Relaxed structures: TaWMo4

In TaWMo4, every Mo atom was replaced by V, Co, Nb or Ru. Each began in the structure of TaWMo4, and the atoms and the lattice relaxed within its symmetry.

TaWMo4 (Cmmm), relaxed in PBEsol (our DFT code):
{"group": "Cmmm", "cell": {"a": 4.462, "b": 9.482, "c": 4.456}, "sites": [["Mo", "4i", 0, 0.3314, 0], ["Mo", "4j", 0, 0.1682, 0.5], ["Ta", "2a", 0, 0, 0], ["W", "2c", 0, 0.5, 0.5]]}

TaWMo4 (Cmmm), relaxed in OFR2 (VASP):
{"group": "Cmmm", "cell": {"a": 4.471, "b": 9.505, "c": 4.468}, "sites": [["Mo", "4i", 0, 0.3313, 0], ["Mo", "4j", 0, 0.1682, 0.5], ["Ta", "2a", 0, 0, 0], ["W", "2c", 0, 0.5, 0.5]]}

TaWV4 (Cmmm), relaxed in r2SCAN (our DFT code):
{"group": "Cmmm", "cell": {"a": 4.346, "b": 9.203, "c": 4.335}, "sites": [["Ta", "2a", 0, 0, 0], ["V", "4i", 0, 0.3275, 0], ["V", "4j", 0, 0.1718, 0.5], ["W", "2c", 0, 0.5, 0.5]]}

TaWV4 (Cmmm), relaxed in HSE06 (our DFT code):
{"group": "Cmmm", "cell": {"a": 4.361, "b": 9.176, "c": 4.291}, "sites": [["Ta", "2a", 0, 0, 0], ["V", "4i", 0, 0.3251, 0], ["V", "4j", 0, 0.174, 0.5], ["W", "2c", 0, 0.5, 0.5]]}

TaWV4 (Cmmm), relaxed in HSE12s (our DFT code) (doubtful: it relaxed to a cell whose proportions differ from the given one's by over 8%):
{"group": "Cmmm", "cell": {"a": 4.529, "b": 9.337, "c": 4.064}, "sites": [["Ta", "2a", 0, 0, 0], ["V", "4i", 0, 0.3273, 0], ["V", "4j", 0, 0.1761, 0.5], ["W", "2c", 0, 0.5, 0.5]]}

TaWCo4 (Cmmm), spin-polarized, unstable to distortion according to a learned potential, relaxed in r2SCAN (our DFT code) (doubtful):
{"group": "Cmmm", "cell": {"a": 4.24, "b": 8.624, "c": 4.24}, "sites": [["Co", "4i", 0, 0.329, 0], ["Co", "4j", 0, 0.173, 0.5], ["Ta", "2a", 0, 0, 0], ["W", "2c", 0, 0.5, 0.5]]}

TaWNb4 (Cmmm), relaxed in r2SCAN (our DFT code):
{"group": "Cmmm", "cell": {"a": 4.633, "b": 9.873, "c": 4.613}, "sites": [["Nb", "4i", 0, 0.3354, 0], ["Nb", "4j", 0, 0.1642, 0.5], ["Ta", "2a", 0, 0, 0], ["W", "2c", 0, 0.5, 0.5]]}

TaWNb4 (Cmmm), relaxed in OFR2 (VASP):
{"group": "Cmmm", "cell": {"a": 4.597, "b": 9.812, "c": 4.597}, "sites": [["Nb", "4i", 0, 0.3351, 0], ["Nb", "4j", 0, 0.1645, 0.5], ["Ta", "2a", 0, 0, 0], ["W", "2c", 0, 0.5, 0.5]]}

TaWNb4 (Cmmm), relaxed in HSE06 (our DFT code):
{"group": "Cmmm", "cell": {"a": 4.665, "b": 9.806, "c": 4.584}, "sites": [["Nb", "4i", 0, 0.3358, 0], ["Nb", "4j", 0, 0.164, 0.5], ["Ta", "2a", 0, 0, 0], ["W", "2c", 0, 0.5, 0.5]]}

TaWNb4 (Cmmm), relaxed in HSE12s (our DFT code):
{"group": "Cmmm", "cell": {"a": 4.667, "b": 9.808, "c": 4.577}, "sites": [["Nb", "4i", 0, 0.3358, 0], ["Nb", "4j", 0, 0.164, 0.5], ["Ta", "2a", 0, 0, 0], ["W", "2c", 0, 0.5, 0.5]]}

TaWRu4 (Cmmm), unstable to distortion according to a learned potential, relaxed in r2SCAN (our DFT code):
{"group": "Cmmm", "cell": {"a": 4.364, "b": 9.561, "c": 4.362}, "sites": [["Ru", "4i", 0, 0.3485, 0], ["Ru", "4j", 0, 0.1521, 0.5], ["Ta", "2a", 0, 0, 0], ["W", "2c", 0, 0.5, 0.5]]}

TaWRu4 (Cmmm), unstable to distortion according to a learned potential, relaxed in HSE06 (our DFT code):
{"group": "Cmmm", "cell": {"a": 4.355, "b": 9.524, "c": 4.343}, "sites": [["Ru", "4i", 0, 0.3492, 0], ["Ru", "4j", 0, 0.1513, 0.5], ["Ta", "2a", 0, 0, 0], ["W", "2c", 0, 0.5, 0.5]]}

TaWRu4 (Cmmm), unstable to distortion according to a learned potential, relaxed in HSE12s (our DFT code):
{"group": "Cmmm", "cell": {"a": 4.348, "b": 9.492, "c": 4.337}, "sites": [["Ru", "4i", 0, 0.3493, 0], ["Ru", "4j", 0, 0.1512, 0.5], ["Ta", "2a", 0, 0, 0], ["W", "2c", 0, 0.5, 0.5]]}

TaWCo4 (Cmmm), held on the lattice of TaWMo4, spin-polarized, relaxed in PBEsol (our DFT code):
{"group": "Cmmm", "cell": {"a": 4.462, "b": 9.482, "c": 4.456}, "sites": [["Co", "4i", 0, 0.3532, 0], ["Co", "4j", 0, 0.1419, 0.5], ["Ta", "2a", 0, 0, 0], ["W", "2c", 0, 0.5, 0.5]]}

TaWCo4 (Cmmm), held on the lattice of TaWMo4, spin-polarized, relaxed in r2SCAN (our DFT code) (doubtful):
{"group": "Cmmm", "cell": {"a": 4.487, "b": 9.541, "c": 4.486}, "sites": [["Co", "4i", 0, 0.3333, 0], ["Co", "4j", 0, 0.1705, 0.5], ["Ta", "2a", 0, 0, 0], ["W", "2c", 0, 0.5, 0.5]]}

TaWCo4 (Cmmm), held on the lattice of TaWMo4, spin-polarized, relaxed in HSE06 (our DFT code) (doubtful):
{"group": "Cmmm", "cell": {"a": 4.473, "b": 9.501, "c": 4.474}, "sites": [["Co", "4i", 0, 0.332, 0], ["Co", "4j", 0, 0.1709, 0.5], ["Ta", "2a", 0, 0, 0], ["W", "2c", 0, 0.5, 0.5]]}

TaWCo4 (Cmmm), held on the lattice of TaWMo4, spin-polarized, relaxed in HSE12s (our DFT code) (doubtful):
{"group": "Cmmm", "cell": {"a": 4.466, "b": 9.489, "c": 4.469}, "sites": [["Co", "4i", 0, 0.3311, 0], ["Co", "4j", 0, 0.1716, 0.5], ["Ta", "2a", 0, 0, 0], ["W", "2c", 0, 0.5, 0.5]]}
